Relaxed structures: P21/m Ta2Se3(10-1) on Amm2 BaTiO3(010)

2 cells of Ta2Se3(10-1) on 3 of BaTiO3(010), with [010] along [10-1]; the film is strained by +1.6% and −1.6% in the plane and +0.2% along its normal. The learned potential PET-MAD placed the film on the substrate, for up to three pairs of terminations. DFT then relaxed up to 6 Å on each side of the interface, with the rest of the substrate held and the rest of the film rigid, and the same atoms of each slab alone.

The interface (21 Ba, 63 O, 24 Se, 16 Ta and 21 Ti atoms), relaxed in r2SCAN+rVV10:
145
Lattice="3.9716 5.6833 0 -7.9432 5.6833 0 0 0 44.8" pbc="T T F"
O -5.959 7.101 7.007
O -1.988 7.101 7.007
O 1.984 7.101 7.007
Ba 0.003 0.006 8.066
Ba -3.968 5.689 8.066
Ba 0.003 5.689 8.066
Ti -1.976 2.628 8.249
O -3.977 3.015 8.164
O -0.005 3.015 8.164
Ti -5.948 8.311 8.249
Ti -1.976 8.311 8.249
O -3.977 8.698 8.164
O -5.961 4.432 9.55
O -1.989 4.432 9.55
O 1.982 4.432 9.55
O -1.985 1.513 9.669
O -5.957 7.196 9.669
O -1.985 7.196 9.669
O -0.003 0.065 10.999
Ba -3.969 2.854 11.049
Ba 0.003 2.854 11.049
Ti -5.951 5.599 10.996
Ti -1.98 5.599 10.996
Ti 1.992 5.599 10.996
O -3.975 5.748 10.999
O -0.003 5.748 10.999
Ba -3.969 8.537 11.049
O -5.957 4.354 12.413
O -1.986 4.354 12.413
O 1.986 4.354 12.413
O -1.986 1.513 12.459
O -5.957 7.196 12.459
O -1.986 7.196 12.459
Ba 0 0.007 13.853
Ti -1.986 2.783 13.853
O -3.972 2.919 13.853
O 0 2.919 13.853
Ba -3.972 5.691 13.853
Ba 0 5.691 13.853
Ti -5.957 8.466 13.853
Ti -1.986 8.466 13.853
O -3.972 8.603 13.853
O -1.986 1.513 15.247
O -5.957 7.196 15.247
O -1.986 7.196 15.247
O -5.957 4.354 15.293
O -1.986 4.354 15.293
O 1.986 4.354 15.293
O 0 0.078 16.687
Ba -3.972 2.849 16.687
Ba 0 2.849 16.687
Ti -5.957 5.625 16.687
Ti -1.986 5.625 16.687
Ti 1.986 5.625 16.687
O -3.972 5.761 16.687
O 0 5.761 16.687
Ba -3.972 8.532 16.687
O -1.986 1.513 18.128
O -5.957 4.354 18.081
O -1.986 4.354 18.081
O 1.986 4.354 18.081
O -5.957 7.196 18.128
O -1.986 7.196 18.128
Ba 0 0.007 19.522
Ti -1.986 2.783 19.522
O -3.972 2.919 19.522
O 0 2.919 19.522
Ba -3.972 5.691 19.522
Ba 0 5.691 19.522
Ti -5.957 8.466 19.522
Ti -1.986 8.466 19.522
O -3.972 8.603 19.522
O -1.987 1.534 20.928
O -5.95 7.205 20.879
O -1.978 7.176 20.906
O -5.947 4.347 21.003
O -1.973 4.363 21.015
O 1.984 4.356 20.994
Ba -3.988 2.894 22.332
Ba -0.008 2.883 22.313
Ba -3.965 8.562 22.329
O 0.01 0.094 22.37
Ti -6.022 5.638 22.411
Ti 1.946 5.612 22.364
Ti -2.049 5.679 22.366
O -3.924 5.763 22.39
O 0.039 5.777 22.399
O -5.969 7.283 23.599
O -1.955 7.247 23.658
O -1.96 1.522 23.82
O 1.988 4.454 23.828
O -1.972 4.412 23.899
O -5.965 4.493 23.854
Ti -1.965 2.809 25.037
Ti -1.982 8.333 25.143
Ti -5.908 8.36 25.066
O -3.968 8.656 25.137
O -3.953 2.993 25.168
O -0.055 3.018 25.233
Ba 0.052 5.74 25.297
Ba 3.95 5.696 25.395
Ba -3.983 5.662 25.452
O -5.96 7.053 26.178
O -1.94 7.026 26.26
O -2.078 1.682 26.655
Se 2.121 4.577 28.121
Se -2.194 9.855 28.098
Se 0.489 1.706 28.446
Se -4.06 6.975 28.53
Ta -2.016 1.648 28.575
Se -2.831 3.977 28.762
Se -0.612 6.682 28.92
Ta -0.346 4.053 29.156
Ta -3.805 10.812 29.88
Ta -5.55 8.395 29.961
Ta -2.507 8.302 30.138
Ta -4.824 4.994 30.152
Se 2.207 6.68 31.188
Ta -2.013 3.665 31.274
Ta -0.35 6.067 31.421
Se 0.488 3.722 31.541
Se -6.277 6.409 31.612
Se -4.147 9.242 31.84
Se -2.879 6.074 31.876
Se -0.626 8.754 31.976
Se -1.952 3.352 34.226
Se 0.034 6.193 34.226
Se 1.522 2.97 34.346
Se 3.507 5.811 34.346
Se -5.094 5.57 34.525
Se -3.108 8.411 34.525
Ta -2.554 5.906 34.87
Ta -0.569 8.748 34.87
Ta -0.012 4.088 36.016
Ta 1.974 6.929 36.016
Ta -6.96 6.91 36.119
Ta -4.974 9.751 36.119
Ta -4.396 5.094 36.885
Ta -2.41 7.936 36.885
Se -1.927 5.476 37.422
Se 0.059 8.317 37.422
Se -4.891 7.564 37.715
Se -2.905 10.406 37.715
Se -0.532 2.34 37.829
Se 1.454 5.182 37.829

The strained slab of P21/m Ta2Se3(10-1) alone (24 Se and 16 Ta atoms), relaxed in r2SCAN+rVV10:
40
Lattice="3.9716 5.6833 0 -7.9432 5.6833 0 0 0 23.04" pbc="T T F"
Se 2.139 4.658 6.744
Se -2.265 9.912 6.678
Se 0.189 1.812 6.827
Se -4.191 7.024 6.932
Se -2.801 3.883 7.175
Se -0.825 6.768 7.186
Ta -0.325 4.295 7.69
Ta 1.655 7.109 7.697
Ta -5.699 8.331 8.443
Ta -3.793 10.924 8.421
Ta -4.759 5.042 8.606
Ta -2.633 8.262 8.606
Ta -2.147 3.434 9.694
Ta -0.144 6.298 9.698
Se 0.363 3.817 10.071
Se -6.229 6.412 10.108
Se 2.365 6.631 10.074
Se -4.238 9.259 10.283
Se -2.748 5.986 10.362
Se -0.748 8.82 10.448
Se -2.022 3.349 12.738
Se -0.037 6.191 12.738
Se 1.451 2.967 12.858
Se 3.437 5.809 12.858
Se -5.164 5.567 13.037
Se -3.179 8.409 13.037
Ta -2.625 5.904 13.382
Ta -0.639 8.745 13.382
Ta -0.082 4.085 14.528
Ta 1.903 6.927 14.528
Ta -7.031 6.907 14.631
Ta -5.045 9.749 14.631
Ta -4.466 5.091 15.397
Ta -2.48 7.933 15.397
Se -1.997 5.473 15.934
Se -0.011 8.315 15.934
Se -4.962 7.562 16.227
Se -2.976 10.403 16.227
Se -0.602 2.338 16.341
Se 1.383 5.179 16.341
